Relaxed structures: P-6m2 WN(10-12) on P42/nmc Zn3P2(001)

4 cells of WN(10-12) on 1 of Zn3P2(001), with [14-5-3] along [100]; the film is strained by −0.6% and −1.0% in the plane and +1.0% along its normal. The learned potential PET-MAD placed the film on the substrate, for up to three pairs of terminations. DFT then relaxed up to 6 Å on each side of the interface, with the rest of the substrate held and the rest of the film rigid, and the same atoms of each slab alone.

The interface (40 N, 32 P, 40 W and 48 Zn atoms), relaxed in r2SCAN+rVV10:
160
Lattice="7.9961 0 0 0 7.9961 0 0 0 50.4" pbc="T T F"
Zn 3.955 2.055 7.05
Zn 3.955 5.951 7.057
P 4.019 0.007 7.694
P 3.979 4.002 7.966
Zn 2.386 0.01 9.389
Zn 5.632 7.995 9.399
Zn 2.355 3.998 9.695
Zn 5.621 3.991 9.682
P 1.954 1.931 10.575
P 6.042 1.932 10.574
P 1.967 6.073 10.566
P 6.049 6.056 10.564
Zn 3.997 2.2 11.81
Zn -0.001 2.267 11.844
Zn 0.009 5.717 11.829
Zn 4.007 5.79 11.804
Zn 1.973 7.982 12.28
Zn 6.023 7.983 12.279
P 3.998 0 13.348
P 0 0 13.439
P 3.998 3.998 13.362
P 0 3.998 13.453
Zn 2.025 3.998 14.571
Zn 5.971 3.998 14.571
Zn 3.998 1.739 14.92
Zn 3.998 6.257 14.92
Zn 0 1.738 15.021
Zn 0 6.259 15.021
P 2.03 2.03 16.227
P 5.967 2.03 16.227
P 2.03 5.967 16.227
P 5.967 5.967 16.227
Zn 1.738 0 17.433
Zn 6.259 0 17.433
Zn 1.739 3.998 17.534
Zn 6.257 3.998 17.534
Zn 3.998 2.025 17.883
Zn 3.998 5.971 17.883
P 0 0 19.015
P 3.998 0 19.001
P 0 3.998 19.106
P 3.998 3.998 19.092
Zn 0 1.973 20.224
Zn 0 6.023 20.224
Zn 2.259 0 20.573
Zn 5.737 0 20.573
Zn 2.261 3.998 20.674
Zn 5.736 3.998 20.674
P 1.969 1.969 21.88
P 6.028 1.969 21.88
P 1.969 6.028 21.88
P 6.028 6.028 21.88
Zn 3.998 2.261 23.087
Zn 3.998 5.736 23.087
Zn 0 2.259 23.187
Zn 0 5.737 23.187
Zn 1.973 0 23.536
Zn 6.023 0 23.536
P 0.006 0.039 24.746
P 3.998 0 24.654
P 3.873 3.987 24.653
P 7.788 4.008 24.763
Zn 1.853 3.683 25.696
Zn 5.775 3.933 25.991
Zn 3.973 6.153 26.16
Zn 0.077 6.201 26.258
Zn 4.068 1.555 26.369
Zn 7.949 1.618 26.497
P 6.005 6.039 27.339
P 2.101 2.002 27.489
P 2.067 5.872 27.525
P 5.951 2.026 27.622
Zn 1.537 7.98 28.383
Zn 6.471 4.128 28.599
Zn 2.18 3.835 28.86
Zn 5.133 6.592 29.36
P 7.625 7.964 29.673
Zn 5.817 1.68 29.968
Zn 2.395 6.065 29.964
P 0.053 3.567 30.307
W 0.315 1.481 31.526
W 2.246 3.533 31.53
W 4.286 5.556 31.581
W 6.306 7.49 31.569
N 2.291 1.452 32.319
N 4.257 3.491 32.379
N 6.303 5.49 32.42
N 0.312 7.428 32.475
W 5.729 1.988 32.681
W 7.77 3.99 32.662
W 3.753 7.976 32.73
W 1.763 5.99 32.778
N 7.719 2.022 33.538
N 5.716 0.034 33.592
N 1.726 4.001 33.58
N 3.743 6.027 33.602
W 3.235 2.503 33.941
W 1.261 0.515 33.984
W 5.245 4.498 33.968
W 7.252 6.492 34.009
N 3.236 0.517 34.832
N 5.228 2.52 34.831
N 7.222 4.514 34.87
N 1.236 6.51 34.873
W 6.705 1.051 35.207
W 0.706 3.036 35.254
W 2.724 5.021 35.252
W 4.721 7.034 35.253
N 0.71 1.044 36.019
N 2.724 3.022 36.037
N 4.71 5.028 36.039
N 6.707 7.048 36.034
W 4.235 1.529 36.493
W 6.234 3.517 36.508
W 0.221 5.516 36.517
W 2.227 7.527 36.509
N 6.229 1.529 37.338
N 0.232 3.528 37.338
N 2.231 5.527 37.338
N 4.23 7.526 37.338
W 7.733 0.023 37.757
W 1.736 2.022 37.757
W 3.735 4.021 37.757
W 5.734 6.02 37.757
N 1.744 0.015 38.584
N 3.743 2.014 38.584
N 5.742 4.013 38.584
N 7.741 6.012 38.584
W 5.264 0.497 39.005
W 7.263 2.496 39.005
W 1.266 4.495 39.005
W 3.265 6.494 39.005
N 7.26 0.5 39.877
N 1.262 2.499 39.877
N 3.262 4.498 39.877
N 5.261 6.497 39.877
W 2.741 1.02 40.217
W 4.74 3.019 40.217
W 6.739 5.018 40.217
W 0.742 7.016 40.217
N 4.746 1.012 40.997
N 6.745 3.011 40.997
N 0.748 5.01 40.997
N 2.747 7.009 40.997
W 0.288 1.476 41.566
W 2.287 3.475 41.566
W 4.286 5.474 41.566
W 6.285 7.473 41.566
N 2.267 1.494 42.199
N 4.266 3.494 42.199
N 6.265 5.492 42.199
N 0.268 7.492 42.199
W 3.733 0.027 42.632
W 5.732 2.026 42.632
W 7.731 4.025 42.632
W 1.734 6.024 42.632
N 5.532 0.226 43.369
N 7.531 2.225 43.369
N 1.534 4.224 43.369
N 3.533 6.223 43.369

The strained slab of P-6m2 WN(10-12) alone (40 N and 40 W atoms), relaxed in r2SCAN+rVV10:
80
Lattice="7.9961 0 0 0 7.9961 0 0 0 25.6" pbc="T T F"
W 0.157 1.536 6.927
W 2.156 3.535 6.927
W 4.155 5.534 6.927
W 6.154 7.533 6.927
N 2.234 1.437 7.619
N 4.233 3.436 7.619
N 6.232 5.435 7.619
N 0.235 7.434 7.619
W 5.67 1.998 7.987
W 7.669 3.997 7.987
W 1.671 5.996 7.987
W 3.671 7.995 7.987
N 5.625 0.049 8.834
N 7.624 2.048 8.834
N 1.627 4.047 8.834
N 3.626 6.046 8.834
W 1.173 0.503 9.235
W 3.172 2.502 9.235
W 5.171 4.501 9.235
W 7.17 6.5 9.235
N 3.161 0.513 10.13
N 5.16 2.512 10.13
N 7.159 4.511 10.13
N 1.162 6.51 10.13
W 6.647 1.024 10.513
W 0.649 3.023 10.513
W 2.649 5.022 10.513
W 4.648 7.021 10.513
N 0.653 1.021 11.286
N 2.652 3.02 11.286
N 4.651 5.019 11.286
N 6.65 7.018 11.286
W 4.158 1.516 11.786
W 6.157 3.515 11.786
W 0.16 5.514 11.786
W 2.159 7.513 11.786
N 6.162 1.51 12.613
N 0.165 3.509 12.613
N 2.164 5.508 12.613
N 4.163 7.507 12.613
W 7.667 0.003 13.032
W 1.67 2.002 13.032
W 3.668 4.001 13.032
W 5.668 6 13.032
N 3.677 1.995 13.859
N 5.676 3.994 13.859
N 7.675 5.993 13.859
N 1.678 7.992 13.859
W 5.197 0.477 14.281
W 7.196 2.476 14.281
W 1.199 4.475 14.281
W 3.198 6.474 14.281
N 7.193 0.481 15.152
N 1.196 2.48 15.152
N 3.195 4.479 15.152
N 5.194 6.478 15.152
W 2.675 1 15.492
W 4.674 2.999 15.492
W 6.673 4.998 15.492
W 0.676 6.997 15.492
N 4.68 0.992 16.272
N 6.679 2.991 16.272
N 0.682 4.99 16.272
N 2.681 6.989 16.272
W 0.221 1.457 16.841
W 2.22 3.456 16.841
W 4.219 5.455 16.841
W 6.218 7.454 16.841
N 2.2 1.475 17.474
N 4.2 3.474 17.474
N 6.199 5.473 17.474
N 0.202 7.472 17.474
W 3.667 0.007 17.907
W 5.665 2.006 17.907
W 7.665 4.005 17.907
W 1.667 6.005 17.907
N 5.465 0.207 18.644
N 7.464 2.206 18.644
N 1.467 4.205 18.644
N 3.466 6.204 18.644

The interface (40 N, 32 P, 40 W and 48 Zn atoms), relaxed in r2SCAN+rVV10:
160
Lattice="7.9961 0 0 0 7.9961 0 0 0 50.4" pbc="T T F"
P 7.993 0.004 7.314
P 7.992 4 7.449
Zn 7.965 1.978 8.443
Zn 7.981 6.024 8.444
Zn 1.621 0.005 9.088
Zn 6.363 0.002 9.095
Zn 1.565 3.997 9.292
Zn 6.416 4 9.296
P 2.014 1.952 10.342
P 5.978 1.953 10.348
P 2.012 6.046 10.336
P 5.979 6.045 10.347
Zn 0.001 2.228 11.643
Zn 3.992 2.251 11.572
Zn 3.991 5.737 11.564
Zn 0.004 5.765 11.641
Zn 1.975 7.991 12.009
Zn 6.022 7.989 12.011
P 3.998 0 13.111
P 3.998 3.998 13.126
P 0 0 13.202
P 0 3.998 13.217
Zn 2.025 3.998 14.334
Zn 5.971 3.998 14.334
Zn 3.998 1.739 14.683
Zn 3.998 6.257 14.683
Zn 0 1.738 14.784
Zn 0 6.259 14.784
P 2.03 2.03 15.99
P 5.967 2.03 15.99
P 2.03 5.967 15.99
P 5.967 5.967 15.99
Zn 1.738 0 17.197
Zn 6.259 0 17.197
Zn 1.739 3.998 17.298
Zn 6.257 3.998 17.298
Zn 3.998 2.025 17.646
Zn 3.998 5.971 17.646
P 0 0 18.779
P 3.998 0 18.764
P 0 3.998 18.87
P 3.998 3.998 18.855
Zn 0 1.973 19.987
Zn 0 6.023 19.987
Zn 2.259 0 20.336
Zn 5.737 0 20.336
Zn 2.261 3.998 20.437
Zn 5.736 3.998 20.437
P 1.969 1.969 21.644
P 6.028 1.969 21.644
P 1.969 6.028 21.644
P 6.028 6.028 21.644
Zn 3.998 2.261 22.85
Zn 3.998 5.736 22.85
Zn 0 2.259 22.951
Zn 0 5.737 22.951
Zn 1.973 0 23.3
Zn 6.023 0 23.3
P 3.998 0 24.417
P 7.987 0.057 24.491
P 7.933 3.993 24.538
P 4.109 4.053 24.456
Zn 2.025 4.28 25.421
Zn 4.41 1.946 25.526
Zn 6.027 4.431 25.908
Zn 7.793 1.937 25.97
Zn 0.186 6.853 26.473
Zn 4.191 6.858 26.475
P 2.188 5.919 27.005
P 5.752 2.423 27.301
P 6.196 6.4 27.595
P 1.148 1.976 27.945
Zn 3.475 2.272 28.158
Zn 6.032 0.57 28.761
Zn 0.507 3.819 29.115
Zn 1.958 5.893 29.194
P 3.638 0.092 29.389
Zn 6.303 5.337 29.643
Zn 0.801 0.587 29.838
P 4.439 3.519 30.068
W 4.649 1.302 31.272
W 6.551 3.282 31.33
W 0.557 5.298 31.298
W 2.593 7.319 31.338
N 0.622 3.271 32.138
N 6.611 1.268 32.168
N 2.599 5.288 32.212
N 4.615 7.251 32.203
W 4.075 3.788 32.418
W 0.096 7.794 32.443
W 6.086 5.815 32.536
W 2.063 1.823 32.557
N 4.061 1.843 33.349
N 6.043 3.818 33.306
N 0.047 5.857 33.383
N 2.039 7.841 33.377
W 7.564 2.326 33.746
W 1.551 4.327 33.744
W 5.564 0.319 33.755
W 3.573 6.305 33.77
N 1.544 2.344 34.602
N 5.544 6.337 34.608
N 7.551 0.34 34.66
N 3.544 4.33 34.669
W 3.034 0.857 35.002
W 5.031 2.863 35.011
W 7.026 4.847 35.006
W 1.031 6.867 35.018
N 5.025 0.862 35.802
N 7.023 2.868 35.793
N 1.024 4.854 35.808
N 3.023 6.868 35.809
W 0.55 1.363 36.278
W 2.527 3.337 36.284
W 4.556 5.345 36.291
W 6.52 7.336 36.282
N 2.541 1.349 37.109
N 4.54 3.348 37.109
N 6.54 5.347 37.109
N 0.542 7.346 37.109
W 6.045 1.841 37.528
W 0.048 3.84 37.528
W 2.047 5.839 37.528
W 4.046 7.838 37.528
N 0.056 1.834 38.355
N 2.055 3.833 38.355
N 4.054 5.832 38.355
N 6.053 7.831 38.355
W 1.576 0.316 38.777
W 3.575 2.315 38.777
W 5.574 4.314 38.777
W 7.573 6.313 38.777
N 3.572 0.319 39.649
N 5.571 2.318 39.649
N 7.57 4.317 39.649
N 1.573 6.317 39.649
W 7.05 0.839 39.989
W 1.053 2.838 39.989
W 3.052 4.837 39.989
W 5.051 6.836 39.989
N 1.059 0.831 40.769
N 3.058 2.83 40.769
N 5.057 4.829 40.769
N 7.056 6.828 40.769
W 4.596 1.296 41.338
W 6.595 3.295 41.338
W 0.598 5.293 41.338
W 2.597 7.293 41.338
N 6.576 1.314 41.97
N 0.579 3.313 41.97
N 2.578 5.312 41.97
N 4.577 7.311 41.97
W 2.045 1.845 42.403
W 4.044 3.844 42.403
W 6.043 5.843 42.403
W 0.045 7.842 42.403
N 1.844 0.046 43.14
N 3.843 2.045 43.14
N 5.842 4.044 43.14
N 7.841 6.043 43.14
